Relaxed crystal structures

ScTi3S4 (P-6m2), relaxed in r2SCAN:
{"group": "P-6m2", "cell": {"a": 3.327, "c": 13.035}, "sites": [["Sc", "1a", 0, 0, 0], ["Ti", "1b", 0, 0, 0.5], ["Ti", "2g", 0, 0, 0.2556], ["S", "2h", "1/3", "2/3", 0.1356], ["S", "2h", "1/3", "2/3", 0.378]]}

Ti4B2S3 (P-6m2), relaxed in r2SCAN:
{"group": "P-6m2", "cell": {"a": 3.18, "c": 12.904}, "sites": [["B", "1c", "1/3", "2/3", 0], ["B", "1e", "2/3", "1/3", 0], ["Ti", "2g", 0, 0, 0.1181], ["Ti", "2g", 0, 0, 0.3738], ["S", "2h", "1/3", "2/3", 0.2488], ["S", "1d", "1/3", "2/3", 0.5]]}

TiNbS2 (Imm2), relaxed in PBEsol:
{"group": "Imm2", "cell": {"a": 3.249, "b": 6.454, "c": 5.63}, "sites": [["Ti", "2a", 0, 0, 0], ["Nb", "2b", 0, 0.5, -0.0025], ["S", "4d", 0, 0.253, 0.3323]]}
